Relaxed point defects in Hg2Be8Te3Po7 (P1)

Each is one defect in a periodic cell, named by the atoms that it adds and removes. Nearby atoms may have rearranged, and its site needn't be the most stable one. Unless it was free, the lattice is the bulk crystal's, which may come from another functional.

One interstitial H atom (Be24HHg6Po21Te9, charge +1), loosely relaxed in r2SCAN:
61
Lattice="9.419 0.0052 5.9976 -0.009 -9.426 6.0036 9.4082 -9.4076 -5.9889" pbc="T T T"
Be 10.378 -12.378 -3.013
Hg 4.754 -4.749 -2.989
Be 12.292 -8.504 -2.903
Po 8.385 -11.51 -1.681
Te 10.489 -7.368 -1.66
Te 14.087 -9.485 -1.481
Po 12.068 -13.111 -1.28
Po 6.821 -5.781 -1.287
Be 11.189 -15.107 0.01
Be 13.206 -11.243 0.015
Hg 9.456 -9.405 0.006
Be 15.025 -7.769 0.014
Be 5.659 -7.652 0.01
Be 11.206 -5.702 0.01
Be 7.677 -3.819 0.077
Be 7.736 -13.031 0.195
Po 13.036 -16.255 1.326
Po 15.227 -12.051 1.328
Po 3.675 -6.807 1.336
Po 13.088 -6.803 1.317
Po 5.795 -2.662 1.331
Po 5.764 -12.025 1.386
Te 9.441 -14.152 1.535
Te 9.46 -4.749 1.518
Po 11.496 -10.468 1.725
Po 7.397 -8.364 1.722
Po 16.812 -8.361 1.706
Po 2.087 -1.074 1.697
Hg 13.942 -14.038 2.872
Be 8.57 -15.947 3.038
Be 10.35 -12.345 3
Be 8.597 -6.529 3.032
Hg 4.744 -4.734 3.014
Be 10.373 -2.961 2.971
Be 6.527 -10.305 3.098
Be 15.921 -10.327 3.064
Be 2.928 -8.479 3.1
Be 12.328 -8.478 3.092
Be 6.504 -0.971 3.072
Te 10.512 -7.352 4.338
Po 8.394 -2.114 4.326
Po 16.086 -15.461 4.418
Po 8.374 -11.492 4.363
Te 1.102 -7.397 4.355
Te 4.724 -9.419 4.54
Te 14.138 -9.406 4.523
Po 12.052 -13.079 4.749
Po 6.815 -5.797 4.713
Po 12.098 -3.672 4.688
H 16.192 -14.171 5.718
Be 3.817 -11.226 5.989
Be 13.231 -11.175 5.996
Hg 0.025 -9.454 5.982
Hg 9.522 -9.407 5.978
Be 5.652 -7.649 6.01
Be 11.248 -5.682 5.992
Be 7.686 -3.846 6.057
Te 9.494 -4.742 7.493
Po 11.507 -10.464 7.736
Po 7.373 -8.385 7.753
Be 8.745 -6.558 8.951

One interstitial H atom (Be24HHg6Po21Te9, charge -1), loosely relaxed in r2SCAN:
61
Lattice="9.419 0.0052 5.9976 -0.009 -9.426 6.0036 9.4082 -9.4076 -5.9889" pbc="T T T"
Be 10.385 -12.341 -2.99
Be 12.373 -8.491 -2.873
Hg 4.822 -4.76 -2.86
Po 8.335 -11.471 -1.687
Te 10.548 -7.371 -1.655
Te 14.142 -9.425 -1.472
Po 6.853 -5.882 -1.269
Po 11.976 -13.106 -1.205
Be 13.17 -11.213 -0.068
Be 7.582 -13.17 0.05
Hg 9.377 -9.383 -0.013
Be 5.56 -7.569 0.043
Be 15.025 -7.629 -0.007
Be 11.194 -5.664 -0.003
Be 7.576 -3.884 0.048
Be 10.747 -15.779 0.547
Po 15.158 -12.036 1.326
Po 13.065 -6.736 1.346
Po 5.736 -2.64 1.292
H 10.158 -16.78 1.385
Po 13.087 -16.222 1.395
Po 5.706 -12.064 1.353
Po 3.593 -6.771 1.399
Te 9.376 -13.96 1.521
Te 9.413 -4.76 1.493
Po 11.473 -10.401 1.699
Po 7.329 -8.358 1.73
Po 16.745 -8.358 1.697
Po 2.036 -1.027 1.693
Be 9.26 -16.237 2.347
Be 10.344 -2.981 2.94
Hg 14.124 -14.082 3.015
Be 10.328 -12.261 3.004
Be 8.548 -6.529 3.034
Be 6.48 -0.941 3.015
Be 6.465 -10.34 3.057
Be 15.87 -10.315 3.068
Be 2.832 -8.478 3.116
Be 12.288 -8.432 3.086
Hg 4.599 -4.588 3.059
Po 8.311 -2.214 4.246
Po 8.319 -11.501 4.361
Te 0.972 -7.456 4.359
Te 10.455 -7.351 4.354
Te 4.659 -9.421 4.521
Te 14.081 -9.379 4.542
Po 16.178 -15.164 4.721
Po 12.029 -13.053 4.706
Po 6.733 -5.794 4.68
Po 12.035 -3.683 4.69
Hg 9.29 -0.173 5.927
Be 3.735 -11.213 5.984
Be 13.174 -11.173 6.002
Hg 9.393 -9.401 5.991
Be 5.613 -7.666 5.988
Be 11.166 -5.681 6.029
Be 7.613 -3.869 6.072
Te 9.416 -4.731 7.533
Po 11.438 -10.457 7.715
Po 7.349 -8.359 7.72
Be 8.549 -6.518 9.04

One interstitial H atom (Be24HHg6Po21Te9, atomic moments summing to 0.6 μB), loosely relaxed in r2SCAN:
61
Lattice="9.419 0.0052 5.9976 -0.009 -9.426 6.0036 9.4082 -9.4076 -5.9889" pbc="T T T"
Be 10.282 -12.337 -3.018
Hg 4.796 -4.745 -2.88
Be 12.375 -8.477 -2.847
Po 8.305 -11.455 -1.681
Te 10.544 -7.359 -1.645
Te 14.148 -9.422 -1.462
Po 11.999 -13.012 -1.31
Po 6.826 -5.858 -1.285
Be 7.579 -13.177 0.049
Be 13.171 -11.176 -0.018
Hg 9.373 -9.37 -0.005
Be 5.572 -7.599 0.035
Be 15.037 -7.634 0.004
Be 11.197 -5.657 0.006
Be 7.592 -3.876 0.042
Be 10.762 -15.823 0.552
Po 15.153 -12.038 1.33
Po 13.07 -6.738 1.345
Po 5.729 -2.655 1.304
H 10.154 -16.795 1.393
Po 13.099 -16.22 1.396
Po 5.711 -12.067 1.359
Po 3.592 -6.786 1.382
Te 9.434 -13.937 1.465
Te 9.412 -4.758 1.495
Po 11.462 -10.382 1.708
Po 7.325 -8.357 1.731
Po 16.757 -8.351 1.717
Po 2.041 -1.018 1.717
Be 9.273 -16.22 2.352
Be 10.341 -2.98 2.938
Hg 14.123 -14.075 3.037
Be 10.339 -12.256 3.009
Be 8.549 -6.529 3.03
Hg 4.651 -4.672 3.036
Be 6.473 -0.945 3.02
Be 6.462 -10.345 3.063
Be 15.846 -10.31 3.072
Be 2.842 -8.498 3.119
Be 12.29 -8.42 3.092
Po 8.307 -2.219 4.245
Po 8.325 -11.501 4.351
Te 0.997 -7.456 4.356
Te 10.453 -7.347 4.352
Te 4.662 -9.433 4.531
Te 14.072 -9.38 4.543
Po 16.185 -15.174 4.72
Po 12.029 -13.052 4.711
Po 6.734 -5.803 4.691
Po 12.03 -3.679 4.692
Hg 9.269 -0.172 5.92
Be 3.726 -11.224 5.995
Be 13.178 -11.178 6.006
Hg 9.408 -9.399 5.983
Be 5.618 -7.683 5.997
Be 11.162 -5.681 6.023
Be 7.6 -3.866 6.069
Te 9.397 -4.747 7.521
Po 11.445 -10.462 7.717
Po 7.354 -8.375 7.719
Be 8.549 -6.535 9.048
